Relaxed structures from a DFT study of the aqueous cleavage of the Si-N bond of Si(NHSiH3)(OSiH3)(OH)-NHSiH3 (a cluster model of silicon oxynitride) by water (helped by H3PO4); 3 further explicit waters

They can include metastable forms and fragments. Learned potentials proposed many of the starting structures.

The reactants' complex (23 H, 2 N, 10 O, 1 P and 4 Si atoms, singlet), relaxed in B3LYP-D4 in a continuum of water:
40
pbc="F F F"
O -0.652 0.581 1.447
Si 0.756 0.895 0.725
N 1.301 2.495 0.773
Si 2.845 3.084 1.326
O 1.921 -0.053 1.306
Si 2.538 -1.213 2.306
N 0.588 0.405 -1.011
Si 2.091 -0.035 -1.935
O -2.881 1.64 0.676
O -1.176 -1.588 -1.592
P -2.648 -1.275 -1.453
O -3.214 -1.912 -0.116
O -3.494 -2.024 -2.593
O -3.035 0.177 -1.569
O 0.209 -3.294 -0.004
O -1.461 -2.064 1.809
O -1.207 2.052 -2.363
H -0.258 -2.716 -0.658
H 0.636 3.218 0.491
H 3.068 2.77 2.76
H 3.957 2.478 0.554
H 2.844 4.553 1.137
H 2.856 -2.408 1.493
H 1.54 -1.552 3.346
H 3.768 -0.675 2.927
H -0.087 -0.41 -1.115
H 2.48 -1.383 -1.482
H 3.115 0.978 -1.621
H 1.714 -0.018 -3.362
H -3.043 1.103 -0.145
H -3.613 1.429 1.276
H -3.32 -2.979 -2.654
H -1.528 1.022 1.179
H 0.063 1.164 -1.524
H -2.548 -1.974 0.651
H -1.147 -1.134 1.817
H -1.924 1.409 -2.132
H -0.756 -2.551 1.32
H 1.147 -3.066 -0.086
H -1.445 2.871 -1.902

The products' complex (23 H, 2 N, 10 O, 1 P and 4 Si atoms, singlet), relaxed in B3LYP-D4 in a continuum of water:
40
pbc="F F F"
O 0.678 2.12 -0.625
Si -0.914 1.945 -0.263
N -1.836 3.052 -1.168
Si -3.087 2.714 -2.321
O -1.401 0.448 -0.724
Si -2.338 -0.858 -0.369
N 2.875 -0.618 -1.458
Si 2.044 -2.216 -1.748
O 1.721 1.394 -3.052
O 2.267 0.662 0.945
P 1.583 -0.213 1.968
O 0.389 0.399 2.658
O 1.241 -1.568 1.24
O 2.639 -0.707 3.078
O -1.651 -1.132 3.584
O -1.145 2.142 1.344
O -0.312 -3.227 2.506
H 1.318 1.631 -0.035
H -1.609 4.041 -1.05
H -3.704 4.005 -2.708
H -4.124 1.824 -1.739
H -2.57 2.044 -3.544
H -1.477 -2.037 -0.141
H -3.239 -1.117 -1.517
H -3.148 -0.591 0.846
H 2.534 0.105 -2.144
H 2.578 -3.184 -0.777
H 0.602 -1.963 -1.624
H 2.417 -2.577 -3.132
H 1.259 1.74 -2.251
H 2.863 -0.03 3.739
H 3.896 -0.678 -1.564
H 2.689 -0.205 -0.507
H 0.669 -2.235 1.749
H -2.441 -0.902 3.072
H -0.943 -0.521 3.255
H -0.587 1.549 1.917
H 1.017 1.04 -3.617
H -0.892 -2.564 2.965
H 0.138 -3.712 3.215

An intermediate (23 H, 2 N, 10 O, 1 P and 4 Si atoms, singlet), relaxed in B3LYP-D4 in a continuum of water:
40
pbc="F F F"
O -1.524 -0.483 0.818
Si -0.083 -0.456 0.019
N -1.08 -0.35 -1.656
Si -1.706 -1.895 -2.333
O 0.614 -1.843 -0.5
Si 1.817 -2.935 -0.723
N 0.956 -0.477 1.685
Si 0.928 1.032 2.682
O 3.612 -0.214 0.617
O 2.905 1.747 -1.128
P 1.446 1.737 -1.472
O 1.032 1.105 -2.773
O 0.642 1.006 -0.29
O 0.909 3.232 -1.356
O -1.719 3.282 -1.605
O -2.953 1.868 0.39
O -1.505 -0.89 3.469
H -1.546 -0.647 1.797
H -1.838 0.334 -1.547
H -2.827 -1.558 -3.238
H -2.178 -2.748 -1.227
H -0.607 -2.527 -3.087
H 1.204 -4.184 -1.231
H 2.506 -3.209 0.561
H 2.789 -2.415 -1.713
H 0.716 -1.296 2.255
H 1.188 0.648 4.085
H 2.01 1.897 2.18
H -0.386 1.684 2.545
H 3.411 0.49 -0.052
H 4.207 -0.833 0.17
H -0.419 0.098 -2.329
H -0.092 3.288 -1.462
H 1.944 -0.607 1.385
H -1.95 2.849 -2.441
H -2.524 1.005 0.587
H -2.159 2.738 -0.902
H -3.866 1.647 0.151
H -1.743 -1.797 3.721
H -2.133 -0.325 3.945

An intermediate (23 H, 2 N, 10 O, 1 P and 4 Si atoms, singlet), relaxed in B3LYP-D4 in a continuum of water:
40
pbc="F F F"
O 0.095 1.323 -0.252
Si -0.144 0.287 1.022
N 0.735 0.356 2.498
Si 1.819 -0.815 3.184
O -1.394 -0.767 0.836
Si -2.003 -2.237 1.227
N -1.449 1.663 1.672
Si -0.971 3.398 1.509
O 1.038 -0.982 0.381
O 0.461 -0.873 -3.572
P -0.37 -1.869 -2.813
O -1.845 -1.307 -2.605
O -0.641 -3.186 -3.695
O 0.199 -2.4 -1.521
O 1.855 0.954 -2.267
O 3.403 -0.259 -0.428
O -2.06 1.233 -1.962
H 0.795 1.158 -0.935
H 0.478 1.082 3.165
H 1.246 -2.184 3.189
H 3.13 -0.875 2.492
H 2.054 -0.393 4.588
H -2.775 -2.128 2.492
H -0.924 -3.235 1.414
H -2.911 -2.677 0.143
H -1.721 1.437 2.636
H -1.754 4.164 2.506
H 0.469 3.507 1.806
H -1.308 3.84 0.144
H 1.981 -0.701 0.143
H 0.691 -1.562 -0.406
H -2.305 1.499 1.127
H -1.905 -0.325 -2.386
H -0.996 -2.999 -4.581
H 2.006 1.72 -2.839
H 1.354 0.28 -2.813
H 3.849 0.374 0.156
H 3.033 0.278 -1.172
H -1.289 1.389 -1.367
H -1.929 1.83 -2.714

An intermediate (23 H, 2 N, 10 O, 1 P and 4 Si atoms, singlet), relaxed in B3LYP-D4 in a continuum of water:
40
pbc="F F F"
O 0.779 1.879 -0.55
Si 0.536 1.009 0.857
N 1.413 1.344 2.305
Si 2.563 0.303 3.073
O -0.813 0.038 0.92
Si -1.383 -1.43 1.376
N -0.759 2.554 1.316
Si -2.033 2.205 2.532
O 1.571 -0.345 0.401
O 1.136 -0.937 -3.449
P 0.145 -1.686 -2.627
O -1.225 -0.935 -2.463
O -0.228 -3.058 -3.289
O 0.664 -2.082 -1.202
O 2.668 0.953 -2.243
O -1.938 -4.455 -1.895
O -1.27 1.63 -2.295
H 1.494 1.544 -1.154
H 1.187 2.178 2.843
H 3.809 0.117 2.283
H 2.931 0.95 4.36
H 2.017 -1.045 3.371
H -2.165 -2.03 0.27
H -2.281 -1.248 2.544
H -0.284 -2.345 1.765
H -1.203 2.804 0.424
H -2.475 3.493 3.116
H -3.157 1.549 1.838
H -1.457 1.349 3.587
H 2.454 -0.112 0.079
H 1.038 -1.343 -0.581
H -0.211 3.386 1.564
H -1.209 0.087 -2.419
H -0.9 -3.615 -2.775
H 2.927 1.605 -2.912
H 2.152 0.264 -2.734
H -2.121 -3.95 -1.084
H -2.8 -4.533 -2.335
H -0.52 1.838 -1.681
H -1.052 2.066 -3.133
